Relaxed structures from a DFT study of C on N's site next to a vacancy of N in Si2N2O (Cmc21)

They can include metastable forms, forms that only their symmetry keeps from distorting, and reference structures, such as a clean host or a free molecule. Many lattices were held, and may come from another functional. Learned potentials proposed many of the starting structures, and made any amorphous part.

A supercell with the defect (1 C, 62 N, 32 O and 64 Si atoms, charge +3, net moment 1 μB), relaxed in HSE06:
159
Lattice="4.4423 8.2515 -9.7118 -4.4423 -8.2515 -9.7118 -13.327 -2.7505 0" pbc="T T T"
N -1.955 -0.664 -18.66
Si -11.775 -3.53 -17.025
Si -10.45 -0.816 -17.012
Si -7.321 -0.826 -16.99
Si -1.565 -0.849 -16.991
O -13.31 -3.944 -16.757
O -8.889 -1.181 -16.771
N -11.413 -2.037 -16.269
N -6.396 -2.065 -16.227
N -2.483 -2.097 -16.243
N -6.957 0.685 -16.243
N -1.935 0.656 -16.231
Si -10.4 -4.617 -14.615
Si -11.761 -1.901 -14.586
Si -6.017 -1.899 -14.559
Si -2.886 -1.915 -14.58
Si -10.458 0.837 -14.562
Si -7.33 0.839 -14.572
Si -1.573 0.818 -14.554
Si -7.258 -4.681 -14.544
O -8.84 -4.378 -14.323
O -4.448 -1.568 -14.333
O -8.894 1.176 -14.304
O -0.003 1.151 -14.314
N -11.371 -3.432 -13.861
N -10.805 -6.121 -13.799
N -6.364 -3.421 -13.805
N -2.55 -3.444 -13.829
N -10.821 -0.682 -13.826
N -6.953 -0.666 -13.808
N -1.944 -0.695 -13.818
N -6.39 2.071 -13.818
N -2.504 2.051 -13.772
Si -11.751 -3.572 -12.176
Si -10.458 -0.826 -12.153
Si -1.565 -0.83 -12.153
Si -6.024 1.91 -12.154
Si -10.401 -6.297 -12.09
Si -7.264 -6.313 -12.111
Si -5.997 -3.568 -12.141
Si -2.874 -3.575 -12.143
Si -7.332 -0.805 -12.144
Si -2.901 1.9 -12.107
Si -1.605 4.648 -12.096
Si 1.537 4.663 -12.134
O -8.846 -6.629 -11.885
O -13.317 -3.909 -11.935
O -4.438 -3.898 -11.852
O -8.889 -1.158 -11.878
O -4.468 1.565 -11.862
O -0.036 4.314 -11.862
N -6.342 3.482 -11.455
N -15.253 -7.559 -11.411
N -11.366 -7.555 -11.396
N -10.832 -4.806 -11.388
N -11.382 -2.077 -11.415
N -2.477 -2.072 -11.394
N -6.365 -2.048 -11.41
N -10.835 0.683 -11.4
N -6.967 0.701 -11.364
N -1.951 0.671 -11.375
N 1.912 6.181 -11.382
N -6.923 -4.786 -11.339
N -2.611 3.442 -11.321
Si -5.945 -1.858 -9.787
Si -6.16 3.614 -9.805
Si -16.222 -10.115 -9.743
Si -14.869 -7.421 -9.737
Si -11.738 -7.415 -9.699
Si -6.017 -7.403 -9.695
Si -10.503 -4.665 -9.707
Si -7.384 -4.646 -9.692
Si -11.761 -1.934 -9.747
Si -2.807 -1.937 -9.719
Si -10.474 0.824 -9.731
Si -7.347 0.832 -9.687
Si -1.545 0.802 -9.716
Si -1.577 6.32 -9.672
Si 1.567 6.333 -9.706
Si -2.87 3.531 -9.626
O -13.304 -7.095 -9.501
O -4.453 -7.051 -9.453
O -8.936 -4.318 -9.457
O -4.399 -1.68 -9.459
O 0.009 1.155 -9.492
O -8.905 1.122 -9.429
O -0.008 6.616 -9.423
O -4.559 3.611 -9.064
N -15.257 -8.92 -8.979
N -11.378 -8.925 -8.953
N -10.82 -6.18 -8.958
N -11.416 -3.432 -8.962
N -2.433 -3.428 -8.967
N -10.842 -0.694 -8.998
N -6.904 -0.676 -8.982
N -6.445 2.113 -8.998
N 1.952 4.822 -8.972
N -6.973 4.863 -9.001
N -6.918 -6.121 -8.934
N -1.928 -0.687 -8.941
N -2.428 2.046 -8.92
N -2.027 4.827 -8.915
N -6.657 -3.23 -8.809
Si -7.452 -1.686 -7.746
Si -5.417 2.556 -7.739
Si -7.314 -6.369 -7.268
Si -10.454 -6.338 -7.282
Si -11.767 -3.604 -7.287
Si -2.817 -3.593 -7.307
Si -10.495 -0.873 -7.341
Si -1.553 -0.868 -7.269
Si -1.568 4.687 -7.256
Si 1.574 4.665 -7.314
O -4.395 -4.009 -7.188
Si -5.951 -3.701 -7.235
O -8.897 -1.322 -7.189
Si -2.718 1.887 -7.242
O -4.35 1.586 -7.079
O 0.002 4.35 -7.067
O -8.884 -6.68 -7.048
O -13.321 -3.974 -7.026
N -10.835 0.638 -6.579
N -6.26 3.511 -6.613
N -15.24 -7.566 -6.531
N -6.916 -4.88 -6.489
N -10.806 -4.821 -6.54
N -6.379 -2.184 -6.532
N -11.407 -2.082 -6.548
N -2.522 -2.082 -6.528
N -1.873 0.642 -6.485
N -2.455 3.413 -6.505
Si -10.453 -4.678 -4.866
Si -6.007 -1.987 -4.879
Si -11.735 -1.92 -4.875
Si -10.547 0.837 -4.911
Si -7.32 -4.707 -4.822
Si -2.875 -1.928 -4.848
Si -1.529 0.811 -4.808
O -8.954 1.342 -4.826
O -8.883 -4.352 -4.613
O -4.462 -1.593 -4.635
O 0.036 1.163 -4.563
Si -7.481 0.987 -4.465
N -6.399 -3.457 -4.07
N -11.374 -3.424 -4.128
N -2.538 -3.442 -4.1
N -10.765 -0.678 -4.136
C -7.013 -0.671 -4.139
N -1.948 -0.692 -4.081
N -2.447 2.074 -4.068
Si -11.781 -3.547 -2.476
Si -10.466 -0.818 -2.442
Si -1.581 -0.843 -2.408
Si -7.325 -0.858 -2.329
O -13.328 -3.923 -2.181
O -8.901 -1.164 -2.139
N -11.419 -2.043 -1.706
N -1.931 0.681 -1.653
N -6.389 -2.089 -1.629
